Relaxed surfaces of TlLaSeTe (F-43m)

Miller indices refer to the conventional cell with roughly a = 13.1 Å. A slab's termination, or an adsorbate's site, needn't be the most stable one. Unless it was free, the lattice is the bulk crystal's, which may come from another functional.

A (100) slab (8 La, 8 Se, 8 Te and 8 Tl atoms), relaxed in r2SCAN:
32
Lattice="9.2608 0 0 0 9.2608 0 0 0 25.6596" pbc="T T F"
Te 0 2.506 7.822
Te 0 6.755 7.822
Tl 2.31 0 7.851
Tl 6.951 0 7.851
Se 4.63 2.625 8.149
Se 4.63 6.635 8.149
La 2.396 4.63 8.155
La 6.865 4.63 8.155
Se 2.609 4.63 11.034
Se 6.652 4.63 11.034
La 4.63 2.384 11.125
La 4.63 6.877 11.125
Te 2.406 0 11.229
Te 6.855 0 11.229
Tl 0 2.487 11.166
Tl 0 6.774 11.166
Te 4.63 2.225 14.431
Te 4.63 7.036 14.431
La 2.247 0 14.535
La 7.014 0 14.535
Tl 2.144 4.63 14.493
Tl 7.117 4.63 14.493
Se 0 2.021 14.625
Se 0 7.239 14.625
Se 2.005 0 17.51
Se 7.256 0 17.51
La 0 2.234 17.504
La 0 7.027 17.504
Tl 4.63 2.32 17.808
Te 2.124 4.63 17.838
Te 7.136 4.63 17.838
Tl 4.63 6.94 17.808

A (100) slab (8 La, 8 Se, 8 Te and 8 Tl atoms), relaxed in r2SCAN:
32
Lattice="9.2608 0 0 0 9.2608 0 0 0 25.8763" pbc="T T F"
Se 1.948 0 7.926
Se 7.313 0 7.926
Te 2.203 4.63 8.095
Te 7.058 4.63 8.095
La 0 2.17 8.161
Tl 4.63 2.156 8.18
La 0 7.091 8.161
Tl 4.63 7.105 8.18
Tl 2.441 0 11.096
Tl 6.82 0 11.096
Te 0 2.399 11.284
La 2.418 4.63 11.343
La 6.842 4.63 11.343
Te 0 6.862 11.284
Se 4.63 2.61 11.472
Se 4.63 6.651 11.472
Se 2.61 4.63 14.405
Se 6.651 4.63 14.405
La 4.63 2.418 14.534
La 4.63 6.842 14.534
Te 2.399 0 14.592
Te 6.862 0 14.592
Tl 0 2.441 14.78
Tl 0 6.82 14.78
La 2.17 0 17.716
La 7.091 0 17.716
Tl 2.156 4.63 17.696
Tl 7.105 4.63 17.696
Te 4.63 2.203 17.782
Te 4.63 7.058 17.782
Se 0 1.948 17.95
Se 0 7.313 17.95

A (311) slab (12 La, 12 Se, 12 Te and 12 Tl atoms), relaxed in r2SCAN with the first 20 atoms held:
48
Lattice="9.2608 0 0 -4.6304 15.3573 0 0 0 29.4511" pbc="T T F"
Se 2.608 3.579 12.658
Se 6.653 3.579 12.658
Te 0 11.28 12.826
Se 4.63 11.345 13.157
La 4.63 5.529 13.733
Tl 0 5.416 13.862
La -2.408 13.235 13.892
La 2.408 13.235 13.892
Te 0 15.302 14.722
Te 2.407 7.651 14.878
Te 6.854 7.651 14.878
Se 4.63 15.004 14.882
Tl 2.176 2.136 15.718
Tl 7.085 2.136 15.718
La 4.63 9.885 15.787
Tl 0 9.857 15.955
Se -2.608 11.955 16.607
Se 2.608 11.955 16.607
Te 4.63 4.299 16.774
Se 0 4.365 17.106
Tl 2.394 0.861 8.136
Tl 6.867 0.861 8.136
Te 0 2.972 8.8
Se 4.63 2.879 9.173
La 2.388 4.774 10.086
La 6.873 4.774 10.086
Tl 4.63 12.553 10.248
Te 0 6.787 10.714
Se 4.63 6.544 10.883
Te -2.315 14.717 10.968
Te 2.315 14.717 10.968
La 4.63 1.41 11.842
Tl -2.253 9.095 11.834
Tl 2.253 9.095 11.834
Tl 0 1.503 12.016
La 4.63 13.917 17.545
Tl 0 13.825 17.774
La 2.306 6.309 17.851
La 6.955 6.309 17.851
Te 4.63 8.317 18.65
Te 2.161 0.607 18.803
Te 7.1 0.607 18.803
Se 0 7.966 18.938
La 0 2.814 19.48
Tl 4.63 2.644 19.726
Se 2.002 4.848 20.568
Se 7.259 4.848 20.568
La 0 6.595 21.318

A (111) slab (8 La, 8 Se, 8 Te and 8 Tl atoms), relaxed in r2SCAN with the first 12 atoms held:
32
Lattice="9.2608 0 0 -4.6304 8.0201 0 0 0 30.7061" pbc="T T F"
Se 2.608 1.506 13.429
Se 6.653 1.506 13.429
Se 4.63 5.009 13.429
Te 0 5.347 13.435
La 4.63 2.673 15.325
Tl 0 2.512 15.381
Tl -2.455 6.764 15.381
Tl 2.455 6.764 15.381
Te 4.63 0.106 17.366
Te 2.407 3.957 17.366
Te 6.854 3.957 17.366
Se 0 0 17.687
Tl 2.352 1.358 8.18
Tl 6.909 1.358 8.18
Tl 4.63 5.304 8.18
Te 0 2.708 9.901
Te -2.286 6.666 9.901
Te 2.286 6.666 9.901
Se 4.63 2.673 10.019
La 4.63 0.079 11.709
La 2.384 3.971 11.709
La 6.877 3.971 11.709
Tl 0 0 11.933
La 2.284 1.319 19.253
La 6.976 1.319 19.253
La 4.63 5.382 19.253
Tl 0 5.347 19.446
Se 0 2.333 21.018
Te 4.63 2.673 20.984
Se -2.61 6.854 21.018
Se 2.61 6.854 21.018
La 0 0 22.482

A (211) slab (16 La, 16 Se, 16 Te and 16 Tl atoms), relaxed in r2SCAN with the first 33 atoms held:
64
Lattice="9.2608 0 0 0 22.6842 0 0 0 30.3169" pbc="T T F"
Se 0 18.078 12.248
Se 2.608 2.955 13.078
Se 6.653 2.955 13.078
Tl 2.455 8.563 13.167
Tl 6.806 8.563 13.167
Te 2.223 14.14 13.3
Te 7.037 14.14 13.3
La 2.222 19.811 13.301
La 7.038 19.811 13.301
La 4.63 4.688 14.477
Te 4.63 21.702 14.478
Tl 0 4.555 14.584
Te 0 10.509 14.584
La 0 16.182 14.584
Se 0 21.381 14.584
Tl 4.63 16.125 14.745
Se 4.63 10.516 14.922
Tl 2.176 1.002 15.84
Tl 7.085 1.002 15.84
Se 2.023 18.078 15.752
Se 7.238 18.078 15.752
Te 2.407 6.579 15.974
Te 6.854 6.579 15.974
La 2.408 12.249 15.974
La 6.853 12.249 15.974
Te 0 14.14 17.151
La 0 19.811 17.15
Te 4.63 2.948 17.257
La 4.63 8.62 17.257
Se 4.63 13.819 17.257
Tl 4.63 19.678 17.257
Tl 0 8.563 17.418
Se 0 2.955 17.595
Tl 2.413 1.082 8.137
Tl 6.848 1.082 8.137
Te 0 3.022 9.162
Se 4.63 2.88 9.527
Tl 0 19.818 9.559
Te 2.322 21.776 10.668
Te 6.938 21.776 10.668
La 2.367 4.584 10.753
La 6.894 4.584 10.753
Tl 2.276 16.15 10.864
Tl 6.985 16.15 10.864
Te 0 6.459 11.739
Se 4.63 6.177 11.84
La 4.63 0.967 11.897
Te 4.63 18.069 11.983
Tl 0 1.006 12.101
Tl 4.63 12.289 12.234
Se 2.641 10.515 18.483
Se 6.62 10.515 18.483
La 2.307 4.743 18.666
La 6.953 4.743 18.666
Te 2.163 21.643 18.657
Te 7.098 21.643 18.657
La 4.63 12.166 19.456
La 0 1.023 19.672
Te 4.63 6.581 19.816
Tl 4.63 0.818 19.902
Se 0 6.181 20.034
Se 2.008 2.834 21.096
Se 7.252 2.834 21.096
La 0 4.415 22.134
